Relaxed crystal structures

YCuZnP2 (P2/m), relaxed in r2SCAN:
{"group": "P2/m", "cell": {"a": 6.855, "b": 3.953, "c": 6.511, "beta": 90.83}, "sites": [["Y", "1a", 0, 0, 0], ["Y", "1e", 0.5, 0.5, 0], ["Cu", "2m", 0.3285, 0, 0.638], ["Zn", "2n", 0.8262, 0.5, 0.628], ["P", "2m", 0.3409, 0, 0.2598], ["P", "2n", 0.835, 0.5, 0.2558]]}

La3Cu3P4 (I-43d), relaxed in r2SCAN:
{"group": "I-43d", "cell": {"a": 9.242}, "sites": [["La", "12a", 0.375, 0, 0.25], ["Cu", "12b", 0.875, 0, 0.25], ["P", "16c", 0.0723, 0.0723, 0.0723]]}

LaMgCuP2 (P3m1), relaxed in r2SCAN:
{"group": "P3m1", "cell": {"a": 4.147, "c": 6.925}, "sites": [["La", "1a", 0, 0, 0], ["Cu", "1b", "1/3", "2/3", 0.6588], ["Mg", "1c", "2/3", "1/3", 0.4028], ["P", "1b", "1/3", "2/3", 0.2787], ["P", "1c", "2/3", "1/3", 0.7598]]}

Mg2TaCu3P4 (P-42m), relaxed in LDA:
{"group": "P-42m", "cell": {"a": 5.617, "c": 5.624}, "sites": [["Ta", "1a", 0, 0, 0], ["Cu", "1c", 0, 0, 0.5], ["Cu", "2e", 0.5, 0, 0], ["Mg", "2f", 0.5, 0, 0.5], ["P", "4n", 0.2477, 0.2477, 0.2272]]}

LiThCuP2 (P3m1), relaxed in r2SCAN:
{"group": "P3m1", "cell": {"a": 4.091, "c": 6.543}, "sites": [["Th", "1a", 0, 0, 0], ["Cu", "1b", "1/3", "2/3", 0.6382], ["Li", "1c", "2/3", "1/3", 0.3845], ["P", "1b", "1/3", "2/3", 0.2619], ["P", "1c", "2/3", "1/3", 0.748]]}

LiThCuP2 (Pnma), relaxed in LDA:
{"group": "Pnma", "cell": {"a": 8.9, "b": 3.848, "c": 9.767}, "sites": [["Th", "4c", 0.2551, 0.25, 0.1859], ["Li", "4c", 0.0504, 0.25, 0.9075], ["Cu", "4c", 0.0701, 0.25, 0.4522], ["P", "4c", 0.3211, 0.25, 0.4776], ["P", "4c", 0.4768, 0.25, 0.8219]]}

LiThCuP2 (Pnma), relaxed in LDA:
{"group": "Pnma", "cell": {"a": 8.903, "b": 3.794, "c": 9.842}, "sites": [["Th", "4c", 0.2423, 0.25, 0.1929], ["Cu", "4c", 0.0536, 0.25, 0.9111], ["Li", "4c", 0.0686, 0.25, 0.4567], ["P", "4c", 0.3238, 0.25, 0.4772], ["P", "4c", 0.4887, 0.25, 0.8108]]}

LiHfCuP2 (P3m1), relaxed in LDA:
{"group": "P3m1", "cell": {"a": 3.74, "c": 6.066}, "sites": [["Hf", "1a", 0, 0, 0], ["Cu", "1b", "1/3", "2/3", 0.641], ["Li", "1c", "2/3", "1/3", 0.3767], ["P", "1b", "1/3", "2/3", 0.2479], ["P", "1c", "2/3", "1/3", 0.7613]]}

LiThCuP2 (P3m1), relaxed in LDA:
{"group": "P3m1", "cell": {"a": 4.008, "c": 6.413}, "sites": [["Th", "1a", 0, 0, 0], ["Cu", "1b", "1/3", "2/3", 0.6411], ["Li", "1c", "2/3", "1/3", 0.382], ["P", "1b", "1/3", "2/3", 0.2664], ["P", "1c", "2/3", "1/3", 0.7449]]}

LiThCuAs2 (P3m1), relaxed in r2SCAN:
{"group": "P3m1", "cell": {"a": 4.212, "c": 6.727}, "sites": [["Th", "1a", 0, 0, 0], ["Cu", "1b", "1/3", "2/3", 0.6442], ["Li", "1c", "2/3", "1/3", 0.3834], ["As", "1b", "1/3", "2/3", 0.2604], ["As", "1c", "2/3", "1/3", 0.7496]]}
